Crystal record: MgLi4P2 (P42/mnm)

MgLi4P2 was built from MgCu4P2 (P42/mnm; itself a constructed crystal) by replacing Cu by Li.

How was it computed?
VASP relaxed the cell in r2SCAN, with PBE PAW potentials (Li_sv, Mg, P), a 520 eV cutoff, Gaussian smearing of 0.1 eV. That geometry also served for the hybrid HSE06 (VASP). A copy was also relaxed with PBEsol (VASP).

Computing times, on virtual CPUs of a shared Intel Xeon server
Method | k-points | One run
r2SCAN (VASP) | 4×4×8 | not given
r2SCAN (GPAW) | 4×4×8 | 4.7 min on 4 CPUs
PBEsol (VASP) | 4×4×8 | not given
HSE06 (VASP) | 4×4×8 | not given
One run is the wall time to compute the 14-atom cell from scratch, at fixed geometry with those k-points, plus any analysis of its bands, orbitals and charges, which differs between methods. HSE06 (VASP) takes its exact exchange from every second k-point along each axis.

A machine-learned potential finds that this structure, once disturbed, distorts and gains at least 27 meV per atom. The formation energy's elemental references include orthorhombic P.

Where are the atoms?
The crystal is tetragonal (P42/mnm). Its primitive cell in fractional coordinates:
a, b, c = 7.034, 7.034, 4.205 Å; α, β, γ = 90°, 90°, 90°
Mg 0 0 0
Mg 0.5 0.5 0.5
P 0.2669 0.2669 0
P 0.7331 0.7331 0
P 0.2331 0.7669 0.5
P 0.7669 0.2331 0.5
Li 0.158 0.6007 0
Li 0.842 0.3993 0
Li 0.8993 0.658 0.5
Li 0.1007 0.342 0.5
Li 0.658 0.8993 0.5
Li 0.342 0.1007 0.5
Li 0.3993 0.842 0
Li 0.6007 0.158 0

What is known of its stability?
At 0 K, the machine-learned potential MACE-MPA-0 finds it unstable, with imaginary vibration at the zone centre (down to 94i cm⁻¹).

What does the calculation predict?
Method | Band gap (eV) | Formation energy (eV/atom) | Volume per atom (Å³) | Harmonic-mean electron mass (m_e)
r2SCAN | 0.61 | −0.724 | 14.86 | 0.521
HSE06 | 0.79 | n/a | n/a | n/a
PBEsol | 0.45 | −0.625 | 14.64 | 0.542

In r2SCAN the gap is direct; the valence edge is mainly P p.